Relaxed structures from a DFT study of these cases:
- As on Ga's site with added H near the interface of Al2O3 on As-terminated In0.5Ga0.5As(001)
- As on Ga's site near the interface of Al2O3 on As-terminated In0.5Ga0.5As(001)

They can include metastable forms and reference structures, such as a clean host or a free molecule. Learned potentials proposed many of the starting structures, and made any amorphous part.

A periodic cell (Al58As57Ga23H5In24O81, charge +3), relaxed in r2SCAN:
248
Lattice="11.849 0 0 0 11.7451 0 -0.5169 -0.4714 31.2563" pbc="T T T"
As 4.107 4.626 0.147
As 7.958 2.049 0.208
As 0.598 6.487 0.204
As 8.311 7.757 0.189
As 0.963 0.67 0.277
As 10.631 4.779 0.292
H 5.179 5.685 0.361
As 9.739 9.756 0.583
As 3.76 9.458 0.915
In 6.23 8.858 1.386
In 0.017 2.789 1.511
In 5.713 2.928 1.587
Ga 2.455 5.702 1.625
Ga 8.608 0.054 1.697
Ga 9.102 5.908 1.825
In 11.759 8.533 1.773
Ga 2.582 11.562 1.847
As 3.888 7.52 2.582
As 4.159 1.357 3.048
As 10.131 1.476 3.036
As 7.399 4.437 2.986
As 1.434 4.198 3.239
As 7.399 10.254 3.225
As 1.277 10.131 3.328
As 10.193 7.298 3.464
Ga 8.752 2.89 4.521
In 5.704 -0.068 4.628
Ga 2.873 2.819 4.618
Ga 2.741 8.619 4.552
In 11.558 0.009 4.663
In 5.911 5.776 4.654
Ga 8.779 8.81 4.742
In 11.732 5.665 4.772
As 7.421 1.403 5.971
As 4.161 10.027 5.952
As 1.475 1.37 6.081
As 4.181 4.373 6.056
As 1.471 7.205 6.149
As 7.358 7.335 6.132
As 10.057 4.253 6.165
As 10.102 10.25 6.202
In 5.889 2.895 7.448
Ga 2.787 11.455 7.375
Ga 8.705 -0.028 7.584
In -0.126 2.796 7.635
Ga 2.842 5.802 7.633
Ga 8.695 5.787 7.6
In 11.714 8.722 7.619
In 5.737 8.753 7.632
As 4.551 0.927 8.538
As 10.054 7.273 9.048
As 7.4 10.203 9.044
As 10.049 1.408 9.069
As 1.364 4.42 9.139
As 7.296 4.365 9.082
As 4.143 7.277 9.087
As 1.445 10.234 9.059
H 3.62 1.803 9.384
In -0.166 -0.021 10.534
Ga 8.698 2.903 10.517
Ga 2.758 8.732 10.547
Ga 8.731 8.769 10.544
In 5.842 -0.135 10.575
In 5.69 5.827 10.601
In 11.559 5.839 10.623
As 2.763 3.052 10.708
As 7.313 1.516 11.995
As 1.315 7.329 12.013
As 7.291 7.338 12.012
As 4.155 10.185 11.965
As 10.073 10.285 12.029
As 1.307 1.581 12.076
As 10.006 4.313 12.056
As 4.039 4.5 12.232
Ga 2.796 -0.022 13.314
Ga 8.613 5.823 13.439
Ga 8.717 0.087 13.475
In 5.76 2.926 13.598
Ga 2.547 5.909 13.613
In 5.718 8.766 13.6
In 11.61 8.785 13.553
In 11.572 2.967 13.699
As 4.112 1.345 14.819
As 1.401 10.39 14.808
As 9.944 7.233 14.903
As 7.386 10.37 14.887
As 3.977 7.285 14.978
As 7.273 4.528 15.07
As 10.057 1.432 15.158
As 1.333 4.385 15.195
Ga 8.747 8.88 16.334
Ga 2.823 9.019 16.319
In 5.612 -0.108 16.4
Ga 2.749 2.637 16.43
Ga 8.649 3.024 16.499
In -0.13 -0.119 16.624
In 5.459 5.825 16.601
In 11.475 5.894 16.568
As 6.565 8.046 17.532
As 0.734 8.098 17.509
H 8.405 0.408 17.721
As 4.538 3.605 17.745
As 2.096 0.674 17.772
As 7.293 1.441 17.782
As 10.611 9.577 17.931
As 4.672 9.697 17.903
As 9.971 4.525 18.264
H 1.08 7.854 18.963
Al 2.982 3.952 19.464
O 9.537 -0.245 19.744
O 1.374 4.654 19.786
O 6.836 5.889 19.833
Al -0.19 3.73 19.896
Al 6.881 7.826 19.935
O -0.03 1.941 19.983
Al 8.592 5.695 19.985
Al 1.558 1.05 20.097
Al 7.432 1.741 20.221
O 6.896 9.589 20.227
O 4.442 0.324 20.333
O 8.747 7.467 20.393
Al 10.367 1.03 20.498
O 9.111 2.325 20.525
Al 8.278 10.654 20.535
O 3.787 5.138 20.604
Al 5.561 10.79 20.612
O 2.727 2.493 20.668
O 6.042 2.78 20.719
Al 4.462 1.924 20.81
O 7.063 0.155 20.939
Al 5.439 5.725 20.9
Al 2.092 5.812 21.092
O 5.411 7.49 21.112
O 1.141 -0.153 21.275
O 2.584 7.486 21.456
O 11.122 3.84 21.624
O 8.701 4.928 21.605
O 0.347 6.351 21.672
Al 9.824 8.218 21.652
O -0.324 8.865 21.846
O 9.108 9.844 21.874
Al 9.313 3.302 22.026
Al 4.096 8.283 22.042
O 4.686 9.999 22.022
O 10.482 0.701 22.275
O 6.208 5.099 22.43
Al 0.655 10.367 22.361
O 4.386 2.601 22.535
Al 6.146 3.299 22.475
Al 1.032 7.817 22.451
O 7.764 2.516 22.634
O 1.965 4.734 22.553
Al 0.164 4.944 22.693
Al 2.687 3.163 22.761
Al 7.896 5.864 22.929
O 9.257 7.126 22.973
O 1.912 9.357 23.073
Al 9.741 10.828 23.193
Al 11.392 1.804 23.34
O 1.222 2.37 23.315
Al 4.77 10.922 23.581
O 5.878 0.685 23.74
O 10.074 2.955 23.689
O 4.06 7.67 23.753
O 11.406 10.685 23.81
O 8.457 -0.032 23.985
Al 7.463 1.425 23.993
O 3.515 0.44 24.143
O 1.143 7.303 24.189
O 6.092 3.094 24.329
O 7.075 7.02 24.253
Al 4.619 1.869 24.429
O 8.284 4.813 24.395
O 11.427 5.117 24.39
O 6.106 9.942 24.372
O 9.054 9.394 24.541
O 3.202 3.22 24.636
Al 8.811 7.675 24.607
Al 2.545 8.525 24.606
Al 5.375 7.143 24.796
Al 9.922 4.246 24.916
O 3.753 9.902 24.89
Al 7.697 10.395 24.926
O -0.05 1.331 25.014
Al 6.642 4.582 25.104
Al 1.518 2.304 25.221
O 5.076 5.437 25.281
Al -0.126 -0.363 25.391
Al 0.723 6.086 25.425
Al 3.001 -0.38 25.698
O 7.924 1.603 25.783
Al 3.557 4.555 25.799
O 9.646 6.927 25.907
O 2.404 5.823 25.975
Al 5.308 9.795 26
O 1.341 10.637 25.965
O 2.442 1.207 26.311
O 4.955 1.817 26.254
O 0.986 3.556 26.294
O 5.33 8.041 26.351
O 2.23 8.342 26.392
O 10.363 -0.016 26.519
O 9.841 3.402 26.461
Al 9.552 1.609 26.58
O 7.106 10.228 26.58
Al 6.565 2.243 26.719
O 6.789 4.015 26.745
O 4.353 10.962 26.979
O 0.253 6.605 27.142
Al 10.345 7.649 27.323
O 11.173 9.217 27.336
O 3.575 3.742 27.419
Al 1.158 9.461 27.402
Al 3.54 1.926 27.516
Al 2.21 6.883 27.514
Al 1.117 3.509 28.018
Al 10.705 10.816 28.03
Al 5.223 7.53 28.061
O 8.542 8.358 28.165
Al 7.761 9.934 28.196
Al 9.701 3.632 28.307
Al 6.753 4.757 28.333
O 3.88 6.416 28.252
O 9.403 1.847 28.373
O 6.909 1.892 28.383
O 6.624 6.514 28.435
O 0.563 11.042 28.451
O 11.365 4.057 28.643
O 1.909 2.02 28.678
O 1.764 5.153 28.668
O 9.095 11.024 28.732
Al 4.781 11.09 28.72
O 8.449 4.816 28.756
O 10.247 6.684 28.824
O 1.819 8.335 28.755
O 4.466 1.213 28.911
Al 3.637 4.761 28.934
Al -0.038 5.785 28.922
O 4.728 8.997 28.926
Al 8.427 6.76 29.032
O 6.592 11.019 29.036
Al 8.036 0.72 29.176
O 5.447 3.994 29.22
Al 1.65 0.36 29.434
O 3.066 10.885 29.453
Al 5.696 2.248 29.651
Al 3.099 9.1 29.696
H 9.64 9.462 30.407

A periodic cell (Al58As57Ga23H5In24O81, charge +3), relaxed in r2SCAN:
248
Lattice="11.849 0 0 0 11.7451 0 -0.5169 -0.4714 31.2563" pbc="T T T"
As 7.959 2.064 0.213
As 4.129 4.717 0.182
As 0.612 6.522 0.222
As 8.328 7.791 0.206
As 0.939 0.676 0.296
As 10.637 4.821 0.293
H 5.198 5.781 0.38
As 9.742 9.8 0.615
As 3.761 9.43 0.971
In 6.256 8.936 1.361
In 11.812 2.805 1.531
In 5.724 2.994 1.593
Ga 8.582 0.087 1.735
Ga 2.45 5.735 1.678
Ga 9.12 5.927 1.846
In 11.761 8.565 1.797
Ga 2.583 11.585 1.859
As 3.815 7.559 2.753
As 4.157 1.392 3.01
As 7.396 4.501 2.992
As 10.059 1.531 3.093
As 1.376 4.223 3.237
As 1.26 10.184 3.349
As 7.362 10.296 3.261
As 10.191 7.337 3.483
In 5.811 6.001 4.435
In 5.671 0.007 4.649
Ga 2.86 2.857 4.56
Ga 8.661 2.953 4.587
In 11.52 0.04 4.669
Ga 2.63 8.723 4.73
In -0.039 5.795 4.822
Ga 8.759 8.845 4.756
As 4.231 4.428 5.848
As 1.446 1.43 6.055
As 7.307 1.47 6.085
As 10.046 4.354 6.115
As 7.296 7.376 6.097
As 4.093 10.249 6.091
As 10.078 10.279 6.219
As 1.617 7.137 6.307
In 11.631 2.814 7.539
In 5.74 3.056 7.539
In -0.101 8.693 7.526
Ga 2.698 -0.073 7.57
Ga 8.656 0 7.582
Ga 8.684 5.844 7.563
In 5.708 8.838 7.592
Ga 3.269 5.421 7.931
H 4.268 4.427 8.807
As 4.156 1.431 9.006
As 10.035 1.417 9.045
As 10.047 7.326 9.012
As 1.34 4.336 9.069
As 7.355 4.413 9.068
As 4.15 7.389 9.088
As 1.383 10.228 9.064
As 7.314 10.289 9.054
In 11.608 -0.074 10.493
As 2.742 2.87 10.517
Ga 8.713 2.914 10.489
In 5.709 5.874 10.508
Ga 2.744 8.765 10.535
Ga 8.68 8.794 10.522
In 5.758 -0.034 10.608
In 11.544 5.835 10.574
As 1.366 1.437 11.993
As 7.373 1.497 11.992
As 4.112 4.336 12.026
As 10.042 4.287 12.035
As 1.342 7.276 11.965
As 7.321 7.299 12.003
As 4.189 10.14 11.971
As 10.06 10.24 12.029
Ga 2.844 -0.1 13.319
Ga 8.643 5.785 13.421
Ga 8.742 0.047 13.474
Ga 2.582 5.76 13.476
In -0.223 8.718 13.508
In -0.212 2.919 13.625
In 5.802 2.872 13.573
In 5.767 8.716 13.584
As 4.131 1.316 14.803
As 1.402 10.33 14.772
As 4.015 7.161 14.865
As 9.962 7.193 14.885
As 7.403 10.343 14.888
As 10.112 1.394 15.121
As 1.37 4.327 15.147
As 7.3 4.486 15.05
Ga 2.84 8.913 16.212
Ga 8.763 8.836 16.317
In 5.611 -0.153 16.393
Ga 2.766 2.588 16.422
Ga 8.682 2.978 16.478
In 11.497 5.838 16.527
In -0.102 -0.175 16.608
In 5.481 5.775 16.573
As 0.76 8.036 17.464
As 6.573 8.001 17.506
H 8.421 0.356 17.718
As 4.546 3.576 17.737
As 2.116 0.622 17.761
As 7.315 1.395 17.773
As 4.642 9.615 17.826
As 10.639 9.519 17.909
As 9.987 4.501 18.255
H 1.133 7.796 18.913
Al 3 3.941 19.461
O 9.579 -0.265 19.735
O 1.393 4.644 19.787
O 6.85 5.883 19.831
Al -0.172 3.721 19.895
Al 6.891 7.821 19.919
O -0.011 1.932 19.976
Al 8.607 5.687 19.98
Al 1.57 1.033 20.083
Al 7.454 1.728 20.22
O 6.91 9.594 20.198
O 4.503 0.305 20.319
O 8.76 7.462 20.386
Al 10.39 1.018 20.498
O 9.13 2.31 20.528
Al 8.316 10.638 20.519
O 2.75 2.466 20.63
O 3.805 5.131 20.597
O 6.062 2.76 20.72
Al 5.621 10.799 20.675
Al 4.478 1.908 20.801
Al 5.455 5.723 20.899
O 7.119 0.144 20.968
Al 2.111 5.804 21.091
O 5.429 7.49 21.111
O 1.158 -0.162 21.273
O 2.605 7.477 21.464
O 11.14 3.831 21.623
O 8.717 4.921 21.602
O 0.367 6.342 21.676
Al 9.84 8.205 21.652
O -0.307 8.854 21.849
O 9.123 9.831 21.872
Al 9.33 3.294 22.027
O 4.717 9.995 22.046
Al 4.115 8.278 22.053
O 10.501 0.69 22.276
O 6.221 5.091 22.426
Al 0.668 10.359 22.363
O 4.393 2.591 22.528
Al 6.158 3.289 22.475
Al 1.051 7.809 22.456
O 7.779 2.515 22.641
O 1.987 4.726 22.553
Al 0.183 4.933 22.695
Al 2.708 3.164 22.793
Al 7.908 5.852 22.93
O 9.265 7.118 22.973
O 1.931 9.353 23.076
Al 9.751 10.815 23.197
Al 11.409 1.794 23.343
O 1.237 2.37 23.324
Al 4.783 10.916 23.607
O 5.892 0.682 23.744
O 10.092 2.949 23.69
O 4.078 7.67 23.765
O 11.417 10.672 23.815
O 8.473 -0.038 23.993
Al 7.48 1.419 23.996
O 3.53 0.436 24.161
O 1.156 7.302 24.195
O 6.098 3.093 24.33
O 7.085 7.01 24.261
Al 4.636 1.864 24.443
O 8.296 4.805 24.397
O 11.444 5.11 24.392
O 6.12 9.942 24.394
O 9.062 9.387 24.541
O 3.22 3.217 24.648
Al 8.821 7.667 24.609
Al 2.557 8.523 24.618
Al 5.388 7.141 24.814
Al 9.937 4.239 24.919
O 3.766 9.899 24.907
Al 7.713 10.394 24.942
O -0.032 1.316 25.013
Al 6.653 4.578 25.111
Al 1.527 2.293 25.236
O 5.087 5.434 25.292
Al -0.117 -0.375 25.397
Al 0.731 6.087 25.432
Al 3.012 -0.386 25.718
O 7.934 1.602 25.786
Al 3.569 4.552 25.816
O 9.663 6.925 25.908
O 2.41 5.816 25.982
Al 5.323 9.794 26.023
O 1.351 10.63 25.974
O 2.454 1.202 26.327
O 4.966 1.812 26.265
O 0.994 3.544 26.307
O 5.346 8.04 26.37
O 2.24 8.337 26.403
O 10.374 -0.017 26.527
O 9.853 3.399 26.465
Al 9.561 1.606 26.592
O 7.121 10.233 26.596
Al 6.577 2.239 26.728
O 6.798 4.012 26.754
O 4.358 10.952 27.003
O 0.261 6.606 27.148
Al 10.358 7.644 27.329
O 11.183 9.216 27.344
O 3.582 3.739 27.435
Al 1.169 9.457 27.416
Al 3.549 1.922 27.535
Al 2.216 6.877 27.526
Al 1.126 3.507 28.032
Al 10.716 10.814 28.04
Al 5.23 7.528 28.082
O 8.551 8.356 28.169
Al 7.771 9.932 28.214
Al 9.71 3.635 28.314
Al 6.76 4.755 28.345
O 3.888 6.412 28.256
O 9.413 1.849 28.382
O 6.919 1.88 28.388
O 6.629 6.512 28.456
O 0.575 11.037 28.462
O 1.918 2.017 28.696
O 11.374 4.058 28.653
O 1.77 5.153 28.678
O 9.104 11.027 28.74
Al 4.784 11.081 28.748
O 8.456 4.817 28.761
O 10.255 6.683 28.831
O 1.828 8.332 28.77
O 4.475 1.206 28.927
Al -0.031 5.785 28.944
Al 3.645 4.763 28.952
Al 8.436 6.764 29.048
O 4.728 8.99 28.955
O 6.597 11.007 29.057
Al 8.05 0.722 29.193
O 5.454 3.984 29.23
Al 1.649 0.359 29.459
O 3.07 10.879 29.492
Al 5.712 2.239 29.661
Al 3.1 9.091 29.729
H 9.627 9.532 30.439

A periodic cell (Al58As57Ga23H5In24O81, charge -1), relaxed in r2SCAN:
248
Lattice="11.849 0 0 0 11.7451 0 -0.5169 -0.4714 31.2563" pbc="T T T"
As 0.93 0.75 0.193
As 7.936 2.062 0.236
As 4.096 4.646 0.159
As 8.111 7.733 0.229
As 10.627 4.811 0.379
H 5.197 5.672 0.381
As 0.65 6.479 0.483
As 3.469 9.362 0.623
As 9.595 9.689 0.613
In 5.785 8.697 1.544
In 11.786 2.743 1.557
Ga 2.637 11.476 1.583
Ga 8.519 -0.016 1.732
In 5.694 2.911 1.67
Ga 8.985 5.926 1.835
Ga 2.597 5.657 1.875
In 11.673 8.594 1.872
As 4.091 1.284 3.013
As 10.077 1.362 3.088
As 7.35 4.41 3.069
As 4.177 7.127 3.119
As 7.249 10.154 3.192
As 1.391 4.091 3.302
As 1.376 10.137 3.259
As 10.116 7.268 3.495
Ga 8.649 2.813 4.514
Ga 2.792 8.596 4.564
In 5.653 11.64 4.639
Ga 2.83 2.701 4.684
In 5.697 5.695 4.693
In 11.581 11.606 4.669
In 11.69 5.628 4.787
Ga 8.641 8.734 4.768
As 4.133 10.03 6.041
As 1.416 1.266 6.137
As 7.324 1.357 6.05
As 9.933 4.216 6.096
As 1.44 7.218 6.097
As 4.147 4.191 6.172
As 7.267 7.213 6.163
As 10.028 10.168 6.201
In 11.591 2.79 7.524
Ga 2.779 11.431 7.511
Ga 8.664 -0.086 7.607
In 5.778 2.763 7.641
Ga 8.637 5.728 7.617
Ga 2.771 5.762 7.553
In 11.656 8.635 7.62
In 5.705 8.679 7.67
As 4.28 1.03 8.904
As 1.235 4.424 8.879
As 10.066 1.321 9.079
As 7.288 4.291 9.142
As 4.133 7.143 9.093
As 10.02 7.193 9.089
As 1.399 10.106 9.099
As 7.335 10.171 9.093
As 2.243 2.201 9.859
Ga 8.717 2.811 10.526
Ga 2.761 8.6 10.543
In 11.62 5.74 10.573
Ga 8.672 8.684 10.554
In 11.616 11.553 10.596
H 3.168 3.095 10.698
In 5.639 5.689 10.7
In 5.797 11.58 10.667
As 1.389 7.166 12.048
As 7.302 7.219 12.022
As 4.179 10.025 12.016
As 1.338 1.261 12.096
As 7.358 1.44 12.066
As 10.083 4.206 12.059
As 10.034 10.121 12.072
As 4.096 4.247 12.203
Ga 2.821 -0.194 13.374
Ga 8.673 5.724 13.422
Ga 8.761 -0.01 13.498
In -0.166 8.665 13.533
In -0.138 2.815 13.627
In 5.811 2.932 13.617
Ga 2.76 5.724 13.56
In 5.76 8.629 13.63
As 4.17 1.259 14.81
As 9.987 7.152 14.899
As 1.444 10.237 14.896
As 7.421 10.278 14.915
As 4.006 7.184 15.049
As 7.371 4.446 15.119
As 10.145 1.355 15.161
As 1.413 4.276 15.175
Ga 8.8 8.796 16.34
In 5.647 -0.181 16.39
Ga 2.793 2.526 16.42
Ga 2.853 8.893 16.407
Ga 8.741 2.946 16.49
In 11.544 5.799 16.506
In -0.092 -0.218 16.645
In 5.543 5.736 16.61
As 6.603 7.997 17.549
As 0.747 7.981 17.586
H 8.441 0.339 17.749
As 2.125 0.601 17.813
As 7.342 1.386 17.769
As 4.575 3.509 17.785
As 10.638 9.48 17.972
As 4.721 9.658 17.957
As 10.004 4.524 18.268
H 1.01 7.655 19.044
Al 3.01 3.973 19.442
O 9.602 -0.222 19.762
O 1.411 4.685 19.758
O 6.896 5.9 19.839
Al -0.161 3.766 19.872
Al 6.94 7.851 19.928
O 0.005 1.979 19.983
Al 8.652 5.715 19.981
Al 1.585 1.078 20.102
Al 7.476 1.759 20.182
O 6.96 9.613 20.226
O 4.496 0.388 20.337
O 8.789 7.489 20.414
Al 10.409 1.068 20.507
O 9.142 2.351 20.532
Al 8.326 10.689 20.534
O 3.827 5.181 20.567
Al 5.595 10.819 20.552
Al 4.515 2.009 20.741
O 2.74 2.535 20.69
O 6.123 2.826 20.707
O 7.105 0.183 20.923
Al 5.487 5.754 20.88
Al 2.136 5.862 21.042
O 5.465 7.518 21.095
O 1.149 -0.095 21.303
O 2.639 7.54 21.404
O 11.157 3.877 21.604
O 8.756 4.972 21.616
O 0.389 6.41 21.6
Al 9.858 8.265 21.66
O -0.295 8.914 21.846
O 9.142 9.89 21.89
Al 9.346 3.337 22.026
Al 4.153 8.332 22
O 4.729 10.049 21.989
O 10.507 0.758 22.288
O 6.253 5.146 22.415
Al 1.088 7.871 22.389
Al 0.662 10.42 22.379
O 4.436 2.682 22.493
Al 6.196 3.345 22.461
O 1.995 4.786 22.504
Al 0.195 5.01 22.631
O 7.809 2.565 22.655
Al 2.72 3.208 22.699
Al 7.938 5.919 22.922
O 9.306 7.181 22.992
O 1.94 9.412 23.038
Al 9.751 10.877 23.22
Al 11.425 1.868 23.335
O 1.251 2.442 23.295
Al 4.804 10.992 23.547
O 5.901 0.757 23.748
O 10.109 3.014 23.686
O 4.112 7.729 23.708
O 11.421 10.743 23.826
O 8.479 0.038 24.009
Al 7.479 1.495 24.02
O 3.54 0.529 24.094
O 1.246 7.305 24.086
O 7.105 7.084 24.22
O 6.129 3.16 24.313
O -0.4 5.187 24.316
O 6.142 10.012 24.345
Al 4.642 1.956 24.419
O 8.322 4.873 24.388
O 9.071 9.454 24.536
O 3.234 3.31 24.601
Al 8.824 7.733 24.623
Al 2.596 8.577 24.556
Al 5.408 7.198 24.77
O 3.779 9.983 24.831
Al 9.966 4.312 24.907
Al 7.719 10.456 24.943
O -0.012 1.417 25.01
Al 6.69 4.635 25.103
Al 1.545 2.41 25.19
O 5.131 5.493 25.255
Al 0.836 6.081 25.315
Al -0.115 -0.268 25.4
Al 3.032 -0.283 25.651
O 7.905 1.672 25.813
Al 3.617 4.625 25.789
O 2.499 5.915 25.929
O 1.372 10.75 25.925
O 9.583 6.968 25.954
Al 5.325 9.861 25.968
O 4.948 1.978 26.25
O 0.994 3.712 26.216
O 2.469 1.315 26.264
O 5.335 8.103 26.3
O 2.255 8.448 26.315
O 10.33 0.052 26.478
O 9.868 3.466 26.452
Al 9.534 1.677 26.604
O 7.111 10.267 26.578
O 6.826 4.097 26.749
Al 6.56 2.334 26.765
O 0.314 6.715 26.894
O 4.424 11.122 26.861
Al 10.604 7.553 27.231
O 11.159 9.254 27.252
Al 1.154 9.564 27.332
O 3.523 3.864 27.433
Al 3.51 2.044 27.52
Al 2.161 6.988 27.468
Al 1.115 3.671 27.957
Al 5.218 7.628 28.033
Al 10.634 10.825 27.982
O 3.849 6.533 28.241
Al 7.697 10.024 28.24
Al 9.703 3.712 28.313
Al 6.767 4.855 28.34
O 8.416 8.471 28.347
O 9.385 1.938 28.374
O 6.902 2.03 28.43
O 6.602 6.591 28.399
O 0.476 11.134 28.356
O 1.858 2.142 28.592
Al 4.757 11.224 28.628
O 11.368 4.112 28.669
O 8.475 4.924 28.748
O 1.695 5.308 28.678
O 1.781 8.449 28.652
O 9.054 11.119 28.705
O 10.356 6.765 28.823
O 4.71 9.166 28.767
O 4.459 1.344 28.885
Al 3.631 4.894 28.961
O 6.551 11.175 28.995
Al 8.451 6.868 29.08
Al 8.001 0.808 29.207
O 5.433 4.11 29.207
O 2.98 11.043 29.162
Al 1.56 0.47 29.33
Al -0.071 5.74 29.335
Al 3.068 9.281 29.576
Al 5.665 2.364 29.704
H 9.517 9.42 30.443

A periodic cell (Al58As57Ga23H5In24O81, charge +1), relaxed in HSE06:
248
Lattice="11.849 0 0 0 11.7451 0 -0.5169 -0.4714 31.2563" pbc="T T T"
As 0.961 0.695 0.221
As 7.977 2.047 0.244
As 4.148 4.622 0.172
As 8.145 7.702 0.263
As 10.66 4.779 0.382
H 5.228 5.671 0.392
As 0.666 6.445 0.472
As 3.49 9.3 0.633
As 9.623 9.652 0.628
In -0.011 2.715 1.534
In 5.824 8.674 1.521
Ga 2.684 11.424 1.594
In 5.752 2.889 1.668
Ga 8.549 11.707 1.717
Ga 2.622 5.626 1.848
Ga 9.028 5.886 1.851
In 11.711 8.559 1.855
As 4.136 1.267 3.01
As 10.142 1.331 3.061
As 7.414 4.362 3.108
As 4.215 7.079 3.096
As 7.284 10.12 3.176
As 1.418 4.07 3.293
As 1.419 10.065 3.28
As 10.169 7.238 3.5
Ga 8.774 2.78 4.522
Ga 2.83 8.492 4.57
In 5.692 11.607 4.601
In 11.619 11.569 4.633
Ga 2.867 2.684 4.659
In 5.723 5.659 4.672
Ga 8.676 8.704 4.743
In 11.733 5.601 4.775
As 7.417 1.304 5.984
As 4.173 9.969 5.988
As 1.447 1.241 6.116
As 7.306 7.166 6.136
As 4.175 4.162 6.183
As 10.071 4.173 6.178
As 1.472 7.125 6.175
As 10.078 10.136 6.177
Ga 2.779 11.358 7.412
In 5.892 2.737 7.51
In -0.126 2.715 7.63
Ga 2.835 5.683 7.638
Ga 8.684 5.706 7.592
In 11.686 8.624 7.605
In 5.753 8.65 7.614
Ga 8.713 11.622 7.567
As 4.553 0.792 8.613
As 7.406 10.105 9.048
As 10.048 1.33 9.073
As 7.296 4.271 9.097
As 4.136 7.197 9.086
As 10.047 7.183 9.069
As 1.415 10.127 9.077
As 1.34 4.337 9.18
H 3.651 1.686 9.451
In -0.169 -0.092 10.523
Ga 8.7 2.826 10.522
Ga 2.753 8.643 10.55
Ga 8.735 8.69 10.546
In 5.692 5.754 10.579
In 11.548 5.768 10.636
In 5.865 11.486 10.6
As 2.747 2.997 10.717
As 7.308 1.438 12.006
As 1.307 7.251 12.035
As 7.274 7.267 12.019
As 4.151 10.1 11.99
As 10.074 10.228 12.037
As 1.306 1.518 12.076
As 10.002 4.243 12.078
As 4.036 4.442 12.229
Ga 2.801 -0.075 13.314
Ga 8.604 5.762 13.438
Ga 8.722 0.032 13.482
In 11.613 8.735 13.545
In 5.755 2.87 13.581
Ga 2.552 5.844 13.625
In 5.715 8.697 13.609
In 11.581 2.906 13.698
As 4.113 1.304 14.828
As 1.394 10.342 14.811
As 9.939 7.192 14.893
As 7.375 10.321 14.892
As 3.974 7.234 15.001
As 7.258 4.474 15.072
As 10.061 1.389 15.173
As 1.325 4.33 15.209
Ga 8.746 8.837 16.323
Ga 2.82 8.987 16.321
In 5.62 -0.14 16.398
Ga 2.747 2.591 16.443
Ga 8.65 2.991 16.503
In 11.474 5.869 16.547
In -0.121 -0.155 16.62
In 5.466 5.784 16.605
As 6.551 8.028 17.524
As 0.712 8.074 17.502
H 8.415 0.384 17.743
As 4.559 3.562 17.749
As 2.105 0.616 17.778
As 7.298 1.411 17.798
As 10.604 9.55 17.913
As 4.671 9.672 17.894
As 9.972 4.535 18.265
H 1.042 7.805 18.954
Al 3.009 3.969 19.458
O 9.583 -0.201 19.749
O 1.407 4.681 19.76
O 6.869 5.929 19.829
Al -0.165 3.767 19.88
Al 6.908 7.871 19.922
O -0.009 1.982 19.968
Al 8.62 5.739 19.993
Al 1.566 1.075 20.088
Al 7.459 1.77 20.235
O 6.937 9.641 20.2
O 4.507 0.365 20.326
O 8.768 7.511 20.404
Al 10.395 1.078 20.512
O 9.132 2.367 20.527
Al 8.324 10.698 20.529
O 2.751 2.509 20.638
O 3.82 5.181 20.571
Al 5.618 10.839 20.634
O 6.074 2.811 20.721
Al 4.487 1.966 20.799
Al 5.47 5.772 20.887
O 7.113 0.186 20.963
Al 2.131 5.855 21.056
O 5.445 7.537 21.093
O 1.128 -0.111 21.273
O 2.631 7.534 21.411
O 11.145 3.889 21.6
O 8.735 4.979 21.613
O 0.392 6.4 21.608
Al 9.835 8.267 21.67
O -0.311 8.9 21.848
O 9.136 9.897 21.879
Al 9.336 3.347 22.026
Al 4.134 8.337 22.02
O 4.73 10.051 22.023
O 10.499 0.766 22.285
O 6.237 5.146 22.41
Al 1.079 7.865 22.395
Al 0.646 10.413 22.367
O 4.403 2.669 22.515
Al 6.172 3.347 22.471
O 1.99 4.779 22.512
O 7.788 2.562 22.636
Al 0.191 5.004 22.644
Al 2.716 3.224 22.783
Al 7.921 5.912 22.935
O 9.272 7.183 22.99
O 1.928 9.407 23.032
Al 9.734 10.863 23.23
Al 11.414 1.862 23.344
O 1.242 2.438 23.316
Al 4.795 10.985 23.588
O 5.892 0.757 23.748
O 10.101 3.017 23.679
O 4.101 7.727 23.719
O 11.41 10.745 23.817
O 8.468 0.035 24.015
Al 7.471 1.494 24.016
O 3.542 0.518 24.124
O 1.234 7.307 24.093
O 7.089 7.061 24.239
O 6.121 3.158 24.315
O -0.399 5.179 24.331
Al 4.641 1.941 24.445
O 8.315 4.864 24.391
O 6.131 10.019 24.375
O 9.049 9.452 24.521
O 3.228 3.302 24.626
Al 8.807 7.731 24.627
Al 2.579 8.576 24.562
Al 5.389 7.186 24.785
Al 9.961 4.303 24.909
O 3.767 9.97 24.851
O -0.025 1.404 25.014
Al 7.711 10.46 24.96
Al 6.679 4.636 25.11
Al 1.53 2.386 25.219
O 5.112 5.48 25.265
Al 0.822 6.098 25.332
Al -0.122 -0.282 25.4
Al 3.027 -0.298 25.674
O 7.902 1.669 25.809
Al 3.601 4.616 25.815
O 2.479 5.902 25.945
O 1.361 10.738 25.935
O 9.587 6.987 25.953
Al 5.322 9.844 25.993
O 0.998 3.68 26.246
O 2.467 1.299 26.284
O 4.95 1.97 26.263
O 5.33 8.087 26.315
O 2.233 8.434 26.317
O 10.333 0.045 26.486
O 9.865 3.455 26.451
Al 9.531 1.668 26.602
O 7.115 10.245 26.595
Al 6.563 2.333 26.765
O 6.822 4.095 26.753
O 0.306 6.702 26.927
O 4.421 11.106 26.878
Al 10.593 7.554 27.247
O 11.157 9.248 27.27
Al 1.147 9.55 27.342
O 3.523 3.847 27.45
Al 3.512 2.028 27.536
Al 2.164 6.983 27.475
Al 1.124 3.644 27.98
Al 5.221 7.61 28.047
Al 10.642 10.823 27.99
Al 9.704 3.701 28.308
Al 6.77 4.842 28.348
O 3.848 6.518 28.251
Al 7.704 10.01 28.254
O 9.386 1.927 28.37
O 6.909 2.021 28.43
O 6.604 6.576 28.426
O 8.416 8.458 28.378
O 0.484 11.118 28.375
O 1.869 2.118 28.62
Al 4.768 11.212 28.64
O 11.369 4.097 28.673
O 1.703 5.278 28.701
O 1.795 8.442 28.657
O 9.063 11.107 28.715
O 8.476 4.907 28.757
O 10.349 6.752 28.831
O 4.726 9.149 28.781
O 4.468 1.328 28.897
Al 3.63 4.878 28.967
O 6.562 11.168 29.006
Al 8.451 6.85 29.09
Al 8.008 0.795 29.196
O 5.441 4.094 29.215
O 3.002 11.026 29.194
Al 1.578 0.443 29.346
Al -0.065 5.731 29.308
Al 3.084 9.263 29.581
Al 5.675 2.35 29.696
H 9.521 9.376 30.453
